Relaxed structures from a DFT study of an O vacancy near the interface of GeO2 on Ge(001)

They can include metastable forms and reference structures, such as a clean host or a free molecule. Learned potentials proposed many of the starting structures, and made any amorphous part.

A periodic cell (Ge124H6O62), relaxed in HSE06:
192
Lattice="11.3532 0 0 0 11.3532 0 0.4811 -0.3806 28.5721" pbc="T T T"
H 4.353 9.287 0.083
O 5.021 4.842 0.152
O 5.822 0.555 0.541
O 8.579 8.246 0.826
O 3.161 2.845 0.86
H 11.163 5.444 1.045
Ge 7.207 1.355 1.316
Ge 2.034 7.432 1.301
Ge 9.767 9.482 1.333
Ge 1.969 1.66 1.44
Ge 4.284 4.037 1.54
Ge 10.193 4.374 1.546
Ge 3.862 9.171 1.509
Ge 7.456 7.12 1.673
Ge 0.196 8.399 2.67
Ge 3.044 11.187 2.714
Ge 8.601 11.195 2.669
Ge 0.182 2.756 2.766
Ge 5.914 2.779 2.839
Ge 2.946 5.644 2.771
Ge 5.735 8.359 2.878
Ge 8.743 5.602 3.041
Ge 10.068 1.275 4.1
Ge 4.48 1.262 4.17
Ge 1.549 4.206 4.208
Ge 1.518 9.888 4.159
Ge 7.182 9.869 4.19
Ge 7.256 4.171 4.323
Ge 4.393 6.92 4.299
Ge 10.215 7.056 4.281
Ge 3.019 2.738 5.545
Ge 8.707 2.702 5.613
Ge 2.957 8.44 5.595
Ge 8.675 8.47 5.582
Ge 0.108 11.267 5.601
Ge 0.199 5.595 5.7
Ge 5.812 5.552 5.723
Ge 5.846 11.268 5.675
Ge 1.564 1.35 6.976
Ge 10.095 4.155 7.046
Ge 7.268 7.039 7.02
Ge 4.391 9.841 7.037
Ge 7.279 1.328 7.07
Ge 4.39 4.116 7.079
Ge 1.601 7.023 7.087
Ge 10.06 9.863 7.057
Ge 2.966 -0.067 8.415
Ge 0.178 2.75 8.449
Ge 8.665 5.603 8.427
Ge 5.837 8.434 8.45
Ge 8.67 -0.081 8.504
Ge 5.843 2.734 8.477
Ge 3.005 5.584 8.492
Ge 11.49 8.431 8.461
Ge 1.57 9.863 9.849
Ge 4.385 1.328 9.862
Ge 10.118 1.344 9.888
Ge 1.569 4.166 9.901
Ge 7.251 4.205 9.855
Ge 4.441 7.012 9.889
Ge 10.065 7.007 9.877
Ge 7.23 9.851 9.904
Ge 8.697 2.814 11.248
Ge 5.763 -0.095 11.289
Ge 11.525 -0.1 11.295
Ge 3.011 2.757 11.315
Ge 5.838 5.586 11.313
Ge 11.49 5.596 11.291
Ge 8.654 8.425 11.315
Ge 3.011 8.468 11.262
Ge 7.198 1.413 12.566
Ge 1.582 7.048 12.644
Ge 1.617 1.287 12.714
Ge 10.091 4.191 12.741
Ge 7.221 7.014 12.743
Ge 10.102 9.844 12.718
Ge 4.407 4.201 12.759
Ge 4.368 9.861 12.778
Ge 8.586 -0.005 13.93
Ge 5.849 2.742 14.12
Ge 11.564 2.72 14.07
Ge 2.961 5.677 14.117
Ge 11.58 8.422 14.137
Ge 8.668 5.635 14.156
Ge 5.771 8.417 14.173
Ge 2.969 -0.09 14.27
Ge 10.062 1.289 15.364
Ge 7.251 9.922 15.393
Ge 1.595 4.176 15.476
Ge 7.241 4.189 15.537
Ge 4.501 1.303 15.619
Ge 10.16 7.01 15.555
Ge 4.273 7.105 15.673
Ge 1.54 9.819 15.747
Ge 9.14 8.982 16.581
Ge 10.863 10.804 16.733
Ge 8.941 2.923 16.753
Ge 3.318 3.076 16.843
Ge 11.326 5.312 16.886
Ge 5.633 5.475 16.858
Ge 5.931 -0.161 16.995
O 10.058 4.159 17.295
Ge 2.961 8.517 17.354
O 4.471 4.276 17.477
H 6.86 0.744 17.804
H 0.584 5.673 18.221
O 6.467 6.352 18.154
O 8.429 8.807 18.199
O 8.497 2.134 18.274
O 2.549 2.383 18.275
O 10.802 0.141 18.376
O 2.107 7.483 18.59
Ge 4.636 9.852 18.617
O 10.704 7.496 19.358
O 6.798 3.835 19.53
O 5.552 8.658 19.58
Ge 6.379 7.137 19.713
Ge 9.203 8.358 19.687
O 1.108 9.747 19.714
Ge 8.297 2.95 19.792
Ge 0.974 8.009 19.827
Ge 11.058 10.774 19.932
Ge 2.655 2.757 19.977
O 9.701 3.898 20.163
O 3.886 3.955 20.237
O 7.97 7.394 20.434
O 1.181 3.519 20.473
O 9.715 9.807 20.529
Ge 4.105 -0.083 20.614
O 2.945 1.226 20.744
Ge 5.528 4.293 20.655
O 5.614 6.025 20.845
O 11.454 0.699 21.003
O 8.073 1.818 21.093
O 5.652 0.57 21.162
Ge 11.025 3.791 21.287
O 1.259 7.591 21.493
O 3.582 10.071 21.783
Ge 6.581 1.772 22.004
O 11.024 5.363 21.98
O 5.896 3.385 22.102
O 10.707 2.718 22.618
O 5.714 8.28 22.568
Ge 11.204 1.053 22.688
Ge 0.456 6.674 22.761
Ge 4.449 9.389 23.114
O 10.025 -0.041 23.287
O 3.339 2.757 23.495
O 6.974 1.397 23.642
O 10.444 7.456 23.573
O 1.249 0.926 23.719
O 7.713 6.324 23.726
H 3.903 3.459 23.834
Ge 6.128 7.08 23.789
O 1.722 6.206 23.871
O 4.681 6.062 23.989
O 3.259 8.548 24.071
O 5.048 10.718 24.071
Ge 3.198 6.876 24.549
Ge 6.554 0.016 24.601
Ge 2.108 2.179 24.575
Ge 9.25 6.653 24.6
O 7.924 10.287 24.651
O 1.039 3.501 24.937
Ge 9.51 11.016 24.933
O 10.08 5.2 25.107
O 6.046 8.161 25.168
O 10.489 9.746 25.592
H 9.474 0.911 25.791
O 2.862 1.471 25.978
Ge 11.266 4.273 25.997
O 8.744 7.579 26.007
O 6.384 0.625 26.231
O 3.077 6.679 26.28
Ge 7.113 7.985 26.518
O 1.702 10.194 26.496
O 10.392 2.993 26.817
Ge 11.544 9.439 26.917
O 0.485 7.731 26.97
Ge 2.679 0.145 27.077
O 0.857 5.099 27.223
O 6.42 6.598 27.303
Ge 1.751 6.606 27.442
O 6.907 9.433 27.47
O 4.206 10.755 27.483
Ge 5.945 10.914 27.53
O 8.126 4.338 27.692
Ge 9.373 3.222 28.232
O 10.832 9.916 28.444
O 1.809 0.686 28.489
Ge 6.963 5.408 28.46
O 8.634 1.656 28.559

A periodic cell (Ge248H12O125), relaxed in HSE06:
385
Lattice="11.3532 11.3532 0 -11.3532 11.3532 0 0.4811 -0.3806 28.5721" pbc="T T T"
H -7.019 9.295 0.071
H 4.346 9.289 0.062
O -6.334 16.178 0.137
O 5.013 16.199 0.143
O 5.826 11.893 0.534
O -5.551 11.899 0.578
O -2.775 8.245 0.814
O -8.198 14.182 0.848
O 3.162 14.195 0.844
O -2.772 19.588 0.812
H -0.19 5.446 1.038
H -0.194 16.795 1.035
Ge 2.024 7.424 1.291
Ge -1.586 9.479 1.327
Ge -4.154 12.711 1.321
Ge 7.203 12.708 1.306
Ge 2.023 18.775 1.297
Ge -1.588 20.826 1.325
Ge 1.973 13.008 1.425
Ge -1.165 4.375 1.534
Ge -7.496 9.166 1.501
Ge 3.864 9.164 1.491
Ge -9.388 13.006 1.452
Ge -7.079 15.381 1.526
Ge 4.279 15.39 1.53
Ge -1.166 15.723 1.533
Ge -3.898 7.12 1.663
Ge -3.897 18.464 1.66
Ge 0.194 8.388 2.669
Ge -8.306 11.176 2.718
Ge -2.75 11.196 2.662
Ge 3.048 11.176 2.702
Ge 8.604 11.195 2.656
Ge 0.176 14.1 2.747
Ge 0.193 19.742 2.671
Ge 0.17 2.754 2.759
Ge 2.936 5.638 2.759
Ge -5.45 14.131 2.839
Ge 5.907 14.127 2.83
Ge 2.937 16.993 2.767
Ge -5.618 8.362 2.868
Ge 5.737 8.357 2.862
Ge -2.615 5.594 3.031
Ge -2.615 16.943 3.031
Ge 1.518 9.881 4.147
Ge -1.282 12.619 4.09
Ge 10.068 12.618 4.091
Ge 1.541 4.199 4.196
Ge -9.838 9.88 4.156
Ge -4.171 9.869 4.18
Ge 7.184 9.866 4.172
Ge -6.869 12.604 4.169
Ge 4.483 12.603 4.16
Ge 1.54 15.546 4.194
Ge -4.1 4.16 4.312
Ge 4.395 6.912 4.278
Ge -1.141 7.04 4.275
Ge -4.101 15.516 4.317
Ge 4.395 18.269 4.287
Ge -1.142 18.392 4.274
Ge -8.338 14.083 5.537
Ge 3.016 14.08 5.535
Ge -2.643 2.691 5.606
Ge -8.396 8.429 5.592
Ge 2.959 8.427 5.583
Ge -2.681 8.46 5.575
Ge 0.109 11.258 5.594
Ge -2.643 14.045 5.606
Ge -2.682 19.812 5.572
Ge 0.106 22.612 5.598
Ge 0.199 5.584 5.696
Ge -5.505 11.258 5.676
Ge 5.849 11.254 5.666
Ge -5.543 16.901 5.712
Ge 0.197 16.935 5.694
Ge 5.813 16.898 5.712
Ge -1.252 4.139 7.039
Ge -4.084 7.026 7.014
Ge -6.96 9.828 7.033
Ge 4.397 9.822 7.022
Ge -1.293 9.853 7.044
Ge 10.056 9.852 7.044
Ge -9.789 12.693 6.968
Ge 1.564 12.69 6.967
Ge -1.256 15.495 7.04
Ge -4.088 18.381 7.011
Ge 1.605 7.011 7.078
Ge -4.069 12.671 7.064
Ge 7.283 12.666 7.059
Ge -6.964 15.462 7.065
Ge 4.391 15.46 7.064
Ge 1.601 18.363 7.08
Ge -2.683 5.588 8.421
Ge -5.513 8.42 8.449
Ge 5.839 8.419 8.448
Ge -8.388 11.276 8.412
Ge 2.972 11.267 8.399
Ge 0.177 14.087 8.447
Ge -2.691 16.944 8.42
Ge 0.182 2.735 8.452
Ge 3.007 5.569 8.49
Ge 0.138 8.419 8.451
Ge -2.679 11.259 8.502
Ge 8.673 11.258 8.503
Ge -5.512 14.079 8.469
Ge 5.843 14.072 8.465
Ge 3.005 16.922 8.487
Ge 0.132 19.772 8.453
Ge -4.098 4.184 9.841
Ge -9.787 9.849 9.838
Ge 1.58 9.845 9.832
Ge 4.387 12.66 9.845
Ge -4.106 15.548 9.849
Ge -1.23 1.325 9.888
Ge 1.576 4.149 9.902
Ge -6.911 6.996 9.882
Ge -1.279 6.989 9.867
Ge 4.444 6.995 9.885
Ge -4.117 9.837 9.9
Ge 7.232 9.836 9.899
Ge -6.967 12.671 9.854
Ge -1.236 12.682 9.887
Ge 1.571 15.502 9.894
Ge -1.292 18.346 9.867
Ge -2.653 2.797 11.247
Ge -2.666 14.154 11.248
Ge 0.177 -0.119 11.302
Ge 3.017 2.738 11.325
Ge -5.511 5.56 11.298
Ge 0.144 5.582 11.293
Ge 5.838 5.57 11.318
Ge -2.689 8.404 11.308
Ge 3.012 8.448 11.262
Ge 8.653 8.408 11.315
Ge -8.347 8.452 11.255
Ge 0.188 11.235 11.28
Ge 5.768 11.249 11.286
Ge -5.585 11.251 11.284
Ge 3.011 14.08 11.304
Ge 0.131 16.932 11.282
Ge 1.595 7.021 12.649
Ge 7.206 12.748 12.567
Ge -4.16 12.756 12.574
Ge 1.578 18.378 12.626
Ge 1.628 1.263 12.723
Ge -1.253 4.173 12.741
Ge -4.122 6.982 12.723
Ge 7.219 7 12.746
Ge -1.219 9.816 12.694
Ge 10.105 9.818 12.717
Ge 1.615 12.623 12.711
Ge -1.267 15.529 12.738
Ge 4.417 15.513 12.731
Ge 4.416 4.179 12.768
Ge -6.984 9.849 12.763
Ge 4.369 9.849 12.769
Ge -2.733 11.329 13.887
Ge 8.592 11.33 13.933
Ge 0.225 2.704 14.079
Ge 2.969 5.651 14.138
Ge -5.582 8.38 14.138
Ge 0.242 8.398 14.138
Ge -5.508 14.074 14.15
Ge 0.203 14.054 14.073
Ge 5.862 14.08 14.121
Ge 2.955 16.977 14.071
Ge 0.225 19.742 14.131
Ge -2.682 5.612 14.155
Ge 5.768 8.406 14.178
Ge -2.693 16.967 14.159
Ge -8.368 11.244 14.286
Ge 2.974 11.254 14.267
Ge -4.056 9.874 15.305
Ge 7.245 9.913 15.396
Ge -1.304 12.626 15.367
Ge 10.073 12.626 15.365
Ge 1.617 4.139 15.503
Ge -4.098 4.168 15.547
Ge -1.181 6.981 15.548
Ge 1.589 15.515 15.467
Ge 4.504 12.647 15.607
Ge -4.112 15.531 15.557
Ge -1.205 18.344 15.554
Ge 4.262 18.391 15.603
Ge 4.274 7.096 15.685
Ge 1.544 9.811 15.737
Ge -6.84 12.626 15.66
Ge 1.542 21.134 15.726
Ge -2.204 8.953 16.559
Ge 9.14 8.973 16.578
Ge -0.491 10.789 16.722
Ge 10.88 10.788 16.725
Ge -2.397 2.905 16.768
Ge -2.423 14.254 16.78
Ge 3.316 14.419 16.834
Ge 5.627 16.81 16.848
Ge 3.33 3.052 16.923
Ge -0.012 5.291 16.891
Ge 5.64 5.476 16.888
Ge -5.332 11.131 16.907
Ge -0.033 16.646 16.885
Ge 5.933 11.199 16.992
O -1.277 4.137 17.311
O -1.269 15.463 17.306
Ge 2.943 19.752 17.275
Ge 2.958 8.515 17.358
O 4.486 4.271 17.509
O 4.467 15.616 17.477
H -4.436 11.975 17.811
H 6.865 12.105 17.797
O -4.954 6.393 18.143
H 0.588 5.671 18.225
O 6.461 6.367 18.184
O -2.943 8.785 18.169
O 8.441 8.795 18.2
H 0.582 17.005 18.218
O -2.889 13.499 18.314
O 8.493 13.502 18.299
O 2.569 13.711 18.27
O 2.546 2.462 18.393
Ge -6.646 9.701 18.386
O -0.548 11.487 18.362
O 10.829 11.499 18.359
O 2.091 7.487 18.589
Ge 4.628 9.873 18.62
O 2.107 18.778 18.574
O -7.371 11.05 19.267
O -0.673 7.492 19.359
O -0.642 18.832 19.364
O 6.765 15.215 19.526
O -5.849 8.677 19.602
O 5.576 8.706 19.581
O -4.589 15.213 19.57
Ge -5.01 7.154 19.715
Ge 6.402 7.187 19.727
Ge -2.176 8.36 19.668
O 1.088 9.741 19.733
Ge -2.124 19.726 19.689
O 1.122 21.073 19.667
Ge 0.952 8.003 19.825
Ge -3.087 14.333 19.823
Ge 8.27 14.341 19.801
Ge 0.989 19.342 19.808
Ge -0.314 10.773 19.924
Ge 11.101 10.773 19.91
Ge 2.639 14.118 19.965
Ge 2.628 2.937 20.067
O -1.703 3.965 20.185
O -1.686 15.29 20.18
O 3.851 15.335 20.236
O 3.874 4.128 20.294
O -3.414 7.409 20.423
O 1.142 14.867 20.411
O 1.139 3.724 20.475
O 7.991 7.434 20.453
O -1.671 9.816 20.502
O 9.747 9.828 20.513
Ge 4.091 11.291 20.618
Ge -5.822 15.733 20.711
Ge 5.494 15.669 20.655
O 2.929 12.599 20.756
O -5.766 6.047 20.855
O 5.661 6.105 20.898
Ge -7.36 11.554 20.921
O 0.192 0.687 20.98
O 0.077 12.056 20.991
O -8.454 12.893 21.064
O 8.051 13.21 21.103
O 5.638 11.947 21.165
O -3.303 13.226 21.15
Ge -0.379 3.859 21.31
O -5.741 12.034 21.349
Ge -0.337 15.16 21.272
O 1.239 7.556 21.482
O 1.275 18.956 21.485
O 3.572 10.096 21.792
O -7.822 10.2 21.902
Ge 6.557 13.156 22.008
O -0.303 16.726 21.973
O -0.44 5.386 22.099
Ge -4.76 13.245 22.113
O 5.863 14.765 22.102
O -5.441 14.855 22.173
O -0.648 2.703 22.577
O 5.714 8.321 22.569
O -5.67 8.358 22.583
O -0.639 14.086 22.605
Ge -0.076 1.064 22.658
Ge -0.157 12.416 22.675
Ge 0.43 6.7 22.785
Ge 0.467 18.045 22.753
Ge 4.447 9.419 23.121
Ge -6.914 9.46 23.184
O -1.342 11.331 23.282
O 10.125 11.294 23.262
O 3.328 14.115 23.478
O 3.421 2.866 23.642
O -0.903 7.522 23.611
O 6.954 12.793 23.647
O -0.907 18.817 23.562
O 1.329 0.987 23.687
O -3.643 6.395 23.713
O 1.24 12.283 23.709
O -4.361 12.855 23.746
O -3.641 17.695 23.706
Ge -5.232 7.139 23.783
Ge 6.129 7.103 23.771
H 3.901 14.807 23.82
O 1.713 6.233 23.875
O 1.729 17.59 23.872
H 3.933 3.577 24.037
O 4.676 6.09 23.979
O 4.683 17.462 23.977
O -8.099 8.591 24.119
O 3.257 8.575 24.077
O 5.051 10.744 24.08
O -6.302 10.787 24.138
Ge 3.194 6.901 24.545
Ge 2.121 2.24 24.607
Ge -2.113 6.704 24.607
O 7.946 10.322 24.581
Ge 6.567 11.391 24.59
Ge 2.103 13.534 24.563
Ge -2.103 18.01 24.583
Ge 3.2 18.258 24.558
O -3.436 10.348 24.679
Ge -4.793 11.444 24.66
O 0.987 3.525 24.902
Ge 9.536 11.032 24.887
Ge -1.835 11.054 24.938
O 1.04 14.859 24.932
O -1.306 5.241 25.123
O -1.278 16.55 25.081
O -5.319 8.203 25.175
O 6.058 8.174 25.16
O 10.455 9.745 25.598
O -0.867 9.775 25.595
H 9.498 12.294 25.726
H -1.843 12.309 25.786
Ge -0.114 4.299 25.988
O -2.625 7.619 26.018
O 2.864 12.822 25.959
O -8.541 12.879 26.039
Ge -0.096 15.628 25.984
O -2.607 18.917 26.002
O 6.424 11.975 26.231
O 3.076 6.688 26.276
O -4.967 12.022 26.298
O 3.082 18.026 26.285
Ge -4.258 8.007 26.528
Ge 7.117 7.975 26.512
O -9.679 10.231 26.466
O 1.711 10.185 26.486
O -0.977 3.009 26.802
O -0.968 14.346 26.804
O 0.477 7.735 26.949
Ge 0.193 9.446 26.91
O 0.497 19.094 26.939
Ge 0.183 20.799 26.903
Ge -8.699 11.514 27.089
Ge 2.691 11.493 27.057
O 0.852 5.104 27.21
O 0.839 16.46 27.212
O -4.946 6.607 27.293
O 6.411 6.592 27.293
Ge 1.742 6.613 27.431
Ge 1.744 17.96 27.434
O -4.467 9.447 27.49
O 6.923 9.426 27.461
O -7.168 10.765 27.477
O 4.222 10.755 27.451
Ge 5.961 10.906 27.517
Ge -5.431 10.926 27.56
O -3.241 4.342 27.68
O -3.232 15.689 27.672
Ge -1.993 3.229 28.219
Ge -1.99 14.572 28.219
Ge -4.401 5.415 28.448
O -0.509 9.915 28.443
Ge -4.397 16.752 28.447
O -0.516 21.259 28.439
O -9.565 12.008 28.519
O 1.821 12.03 28.472
O 8.624 13.014 28.548
O -2.738 13.009 28.553
